Relaxed structures: amorphous Ta34Al33Hf33 oxide

A learned potential made each cell by melting and quenching, and DFT then relaxed it at 0 K.

A cell of the glass, with its volume free (Al11Hf11O66Ta11), relaxed in r2SCAN+rVV10:
99
Lattice="10.7881 0 0 0 10.7881 0 0 0 10.7881" pbc="T T T"
O 3.667 5.885 0.046
O 8.993 4.67 0.121
Al 4.457 7.507 0.192
O 3.434 9.003 0.32
O 6.522 5.673 0.407
O 0.127 6.537 0.505
Ta 7.916 0.189 0.59
O 1.917 1.867 0.966
O 4.341 3.354 1.036
Hf 4.816 10.366 1.052
O 8.749 1.636 1.472
Hf 9.538 7.673 1.486
O 8.868 9.59 1.466
Al 9.128 4.592 1.857
O 4.93 7.004 1.911
Al 3.184 2.491 1.984
Al 6.572 6.1 2.128
O 6.66 10.473 2.186
O 0.361 8.531 2.319
O 4.048 1.002 2.405
O 7.599 7.575 2.365
O 10.264 3.426 2.51
O 7.504 4.533 2.536
O 9.678 6.033 2.745
O 4.366 9.264 2.741
O 2.436 3.651 3.184
Ta 9.381 1.777 3.302
O 1.667 10.574 3.482
Hf 7.768 9.341 3.568
Al 0.758 3.656 3.721
Ta 4.725 7.579 3.727
O 9.532 10.702 3.684
O 5.911 5.947 3.883
Ta 0.351 9.383 3.962
Hf 3.566 10.719 4.075
O 7.935 2.393 4.187
O 4.882 3.456 4.206
O 9.388 8.182 4.25
Al 3.477 4.569 4.359
O 3.36 6.363 4.449
O 0.151 2.153 4.465
Hf 6.817 4.148 4.472
O 0.53 5.098 4.638
O 6.225 8.479 4.55
Ta 9.863 6.273 4.781
O 3.696 8.903 5.003
O 1.193 8.037 5.089
O 8.426 5.213 5.181
O 2.72 1.388 5.306
O 5.103 0.431 5.407
O 7.651 10.15 5.682
O 0.303 10.21 5.929
Hf 4.453 2.308 6.007
O 3.15 3.947 5.976
Al 2.935 7.603 5.989
O 6.314 3.391 6.344
Hf 0.891 1.366 6.355
Hf 5.782 9.448 6.389
O 10.155 6.917 6.557
O 4.769 7.485 6.576
O 0.68 3.376 6.926
O 2.044 6.438 6.957
Ta 0.423 8.442 7.061
O 9.728 1.519 7.257
O 2.335 8.969 7.349
Hf 8.473 10.712 7.541
Hf 2.195 4.641 7.643
O 9.754 9.227 7.852
O 6.772 0.982 7.985
O 1.994 1.209 7.969
O 4.705 2.176 7.994
Al 6.493 2.767 7.99
O 7.013 9.058 7.977
O 4.562 10.113 8.035
Al 4.866 6.657 8.089
O 4.105 5.105 8.281
Hf 10.019 3.375 8.358
O 9.014 5.448 8.485
O 8.04 3.265 8.673
O 6.519 6.535 8.767
O 0.738 7.751 8.9
Al 5.232 0.712 8.957
O 0.612 4.903 8.982
Ta 3.039 9.486 9.149
O 3.991 7.734 9.166
O 2.657 3.317 9.515
O 5.963 3.792 9.493
Ta 10.396 6.444 9.549
Al 7.141 8.124 9.474
Ta 7.507 5.01 9.702
O 8.555 10.698 9.69
O 10.781 2.217 9.755
O 1.425 10.318 9.837
Ta 1.691 1.453 9.923
O 3.757 0.477 10.053
Ta 4.167 4.25 10.205
O 8.697 7.489 10.212
O 6.14 0.659 10.603
O 5.976 8.644 10.731

A cell of the glass, with its volume free (Al11Hf11O66Ta11), relaxed in r2SCAN+rVV10:
99
Lattice="10.7494 0 0 0 10.7494 0 0 0 10.7494" pbc="T T T"
O 3.518 0.093 0.227
O 0.322 4.951 0.401
O 2.748 5.787 0.818
Al 4.262 5.014 0.883
O 6.738 3.94 0.986
O 4.651 8.826 1.166
O 9.309 10.13 1.186
Al 10.668 3.156 1.3
O 8.082 6.343 1.305
Ta 6.64 7.56 1.276
O 0.312 7.807 1.32
O 9.475 1.769 1.426
O 5.421 6.177 1.383
Ta 5.957 2.086 1.563
O 6.829 0.448 1.67
O 4.278 3.452 1.721
Ta 0.397 9.572 1.809
Hf 10.336 6.057 2.105
Al 3.876 10.227 2.126
O 9.53 4.2 2.206
O 1.359 2.729 2.327
O 2.115 10.059 2.354
O 4.425 1.206 2.49
Hf 8.535 0.551 2.795
Hf 7.595 4.787 2.759
O 7.248 2.626 2.991
O 6.641 8.164 3.019
Ta 3.037 2.649 3.052
O 1.102 5.9 3.257
O 8.918 6.443 3.515
O 10.111 9.93 3.485
O 4.531 9.834 3.875
O 3.257 4.179 4.011
O 6.068 5.185 4.059
O 4.023 6.989 4.081
Al 5.267 8.246 4.127
Al 2.228 6.81 4.21
O 1.332 8.284 4.437
O 7.186 10.486 4.411
O 9.169 1.645 4.472
O 3.283 1.588 4.706
O 8.43 4.339 4.674
Al 7.808 2.729 5.012
Hf 5.178 0.674 5.241
O 6.093 2.358 5.241
Hf 4.474 5.224 5.229
O 0.938 0.207 5.426
Ta 8.952 6.061 5.397
Ta 0.124 9.282 5.394
O 9.094 8.126 5.454
O 6.079 8.17 5.748
O 2.522 6.046 5.763
O 1.029 2.932 5.87
Ta 7.651 9.449 5.952
O 10.588 5.763 6.143
Hf 10.308 1.482 6.169
Al 2.663 2.021 6.337
O 9.306 10.421 6.333
O 8.583 2.723 6.692
O 3.324 3.687 6.711
O 7.699 6.028 6.726
O 6.561 0.131 6.781
Hf 1.426 4.742 6.755
O 4.182 1.112 7.065
O 4.918 5.587 7.199
O 0.691 8.794 7.177
O 1.745 1.368 7.772
Hf 6.251 6.972 7.782
O 7.515 8.66 7.818
Al 9.317 3.19 8.198
O 5.71 3.212 8.251
O 0.149 4.018 8.303
Al 4.01 4.191 8.346
O 10.151 1.603 8.357
Hf 6.349 1.224 8.488
O 2.422 5.332 8.584
O 2.602 9.803 8.769
Al 1.058 2.574 8.941
Hf 3.359 0.917 9.06
O 4.961 7.787 9.13
Ta 0.814 8.898 9.066
O 5.126 10.507 9.101
O 9.771 9.562 9.224
O 2.871 2.891 9.302
O 7.055 5.831 9.263
O 0.222 7.108 9.275
Al 8.037 9.373 9.317
O 7.882 0.397 9.446
O 8.186 3.143 9.47
Ta 6.586 4.131 9.814
O 4.689 4.703 9.958
Ta 1.578 6.009 10.146
Ta 4.001 9.036 10.105
O 2.327 7.93 10.197
Hf 9.778 0.744 10.378
O 5.791 2.04 10.414
O 0.411 2.305 10.533
O 7.207 8.617 10.594
O 0.758 10.288 10.709

A cell of the glass, with its volume free (Al10Hf11O67Ta12), relaxed in r2SCAN+rVV10:
100
Lattice="10.8379 0 0 0 10.8379 0 0 0 10.8379" pbc="T T T"
O 2.943 1.019 0.019
Hf 6.999 6.577 0.123
Ta 9.156 2.667 0.156
O 6.257 10.562 0.212
Al 2.363 10.239 0.541
O 8.917 4.42 0.605
Ta 3.772 2.711 0.737
O 3 4.397 0.666
O 5.69 7.905 0.716
Al 10.666 8.386 0.747
O 6.047 5.077 0.836
O 10.751 2.037 0.888
Ta 1.563 5.636 0.905
O 0.698 9.929 0.961
O 9.218 9.121 1.394
O 3.432 9.275 1.515
Hf 9.646 0.214 1.569
O 8.099 1.862 1.581
O 0.006 6.851 1.639
Ta 5.577 9.543 1.726
O 8.172 6.722 1.863
O 4.996 2.952 2.122
O 0.708 4.428 2.236
Al 6.009 4.403 2.42
O 2.632 2.196 2.452
Hf 9.404 5.114 2.517
O 2.345 6.701 2.557
O 4.845 0.251 2.687
O 7.111 9.381 2.653
Al 8.433 8.202 2.843
Al 3.219 8.186 2.883
Ta 0.801 2.526 3.01
O 7.644 4.187 3.028
O 0.206 0.671 3.076
O 9.754 3.125 3.255
O 8.682 0.389 3.447
O 4.878 8.204 3.453
Ta 7.997 2.281 3.665
O 5.372 5.447 3.682
O 10.036 8.707 3.744
Hf 0.679 7.164 3.835
Hf 4.442 1.599 3.987
O 6.208 2.522 4.142
O 9.962 6.029 4.13
O 2.123 8.817 4.128
Al 10.003 10.404 4.341
O 7.599 7.609 4.402
Ta 5.708 6.91 4.706
O 1.14 2.859 4.761
O 2.897 0.814 5.147
O 1.589 6.411 5.381
O 5.496 0.553 5.457
O 8.515 2.193 5.458
O 0.47 10.689 5.457
Hf 2.347 9.883 5.825
O 4.205 6.879 5.902
Al 8.045 8.474 5.9
O 9.056 9.944 5.883
O 3.719 3.029 6.249
O 6.328 8.799 6.271
O 6.528 6.218 6.413
Hf 1.889 2.292 6.564
O 3.977 9.452 6.887
Hf 2.469 5.744 6.954
Ta 5.577 10.578 7.08
O 1.142 4.128 7.21
O 8.804 4.514 7.187
O 8.691 7.506 7.202
Ta 10.475 10.519 7.235
O 10.143 1.48 7.399
Hf 8.27 2.545 7.358
O 0.981 8.967 7.376
O 1.686 0.45 7.554
O 6.355 3.067 7.645
Al 7.828 5.945 7.654
Hf 5.278 7.479 7.676
O 7.245 0.538 8.008
O 4.131 4.971 8.028
Ta 4.525 3.169 8.092
O 4.472 0.857 8.196
O 0.937 6.431 8.15
O 3.289 7.327 8.244
Hf 10.497 4.802 8.536
O 9.279 9.726 8.475
O 2.654 2.484 8.579
O 5.954 9.236 8.683
O 6.512 6.409 8.901
Al 9.245 7.91 8.877
Al 2.848 0.71 8.974
Ta 1.726 8.054 9.023
O 9.33 3.058 9.14
O 9.062 6.122 9.167
O 2.444 9.81 9.614
Ta 7.462 10.188 9.625
O 10.73 8.151 9.845
O 4.832 2.877 10.054
O 7.989 8.406 10.072
O 0.576 4.871 10.335
O 8.812 0.586 10.453
O 2.082 7.209 10.726

A cell of the glass, with its volume free (Al11Hf11O66Ta11), relaxed in r2SCAN+rVV10:
99
Lattice="10.6276 0 0 0 10.6276 0 0 0 10.6276" pbc="T T T"
O 5.27 2.523 0.18
O 1.126 10.315 0.318
O 3.047 1.222 0.726
O 9.371 9.206 0.802
Al 0.16 3.968 1.008
O 7.068 0.565 1.117
Ta 5.235 0.906 1.2
Al 6.465 6.448 1.423
O 5.834 8.169 1.354
O 7.484 3.332 1.606
O 8.14 6.322 1.606
Hf 9.818 7.266 1.629
O 3.083 3.795 1.73
Hf 1.444 0.824 2.033
O 0.314 2.554 2.089
O 0.13 5.338 2.161
O 1.063 7.863 2.156
Hf 8.488 10.227 2.343
O 5.726 5.296 2.544
O 4.587 10.329 2.646
O 10.275 0.292 2.784
O 5.484 2.125 2.93
Al 6.341 3.684 2.868
O 3.816 7.265 2.914
Al 5.133 8.654 3.003
O 2.108 9.957 3.206
O 8.867 8.388 3.309
O 8.208 1.403 3.447
Al 3.013 3.368 3.439
O 2.768 1.616 3.486
Al 9.869 1.986 3.603
Ta 2.146 8.047 3.592
O 6.843 9.891 3.752
Al 0.435 4.946 3.897
Al 4.802 6.062 3.922
O 6.11 7.48 3.918
O 9.543 3.757 3.993
Al 3.493 0.077 4.106
O 1.463 3.605 4.34
O 4.186 4.346 4.356
O 1.723 6.301 4.391
Hf 6.522 1.166 4.499
O 6.951 3.658 4.574
O 3.857 8.98 4.713
Ta 7.659 8.312 4.888
O 10.519 1.36 5.177
O 0.968 8.565 5.152
O 4.662 0.735 5.301
Ta 8.477 4.685 5.303
O 10.235 5.673 5.336
O 7.871 6.515 5.453
Al 1.3 2.329 5.685
O 4.529 6.376 5.681
O 8.826 9.546 5.905
O 2.012 0.55 6.143
O 2.972 2.771 6.149
Ta 1.113 6.84 6.288
O 6.437 8.975 6.325
O 7.22 1.213 6.367
Hf 4.136 4.45 6.485
Hf 0.185 10.14 6.481
Hf 4.481 8.182 6.628
O 2.224 5.195 6.725
O 8.629 3.786 6.864
Ta 3.692 1.147 7.044
O 2.551 7.728 7.043
O 5.049 2.496 7.241
O 10.422 8.017 7.173
O 0.72 2.92 7.34
O 5.991 4.764 7.285
Hf 6.954 2.899 7.625
O 3.979 9.98 7.738
Hf 7.637 10.261 7.679
O 9.571 0.351 7.95
O 0.269 5.777 8.015
Ta 1.434 4.272 8.309
O 5.209 7.156 8.264
O 7.957 6.351 8.424
O 1.064 9.98 8.505
O 3.362 4.209 8.703
Ta 9.562 7.124 8.695
O 3.026 1.542 8.838
Al 6.352 5.701 8.753
O 7.348 1.441 8.962
O 8.922 8.911 9.003
O 6.481 9.29 9.024
O 7.055 3.969 9.401
Hf 2.787 10.257 9.687
Ta 10.122 10.278 9.816
O 3.382 8.325 9.935
Ta 5.26 8.247 9.988
O 1.34 3.845 10.244
O 5.897 6.305 10.388
O 10.331 6.912 10.355
Hf 3.354 3.105 10.538
O 9.434 3.773 10.525
O 4.772 10.241 10.517
O 9.387 1.167 10.577
Ta 7.942 2.684 10.571
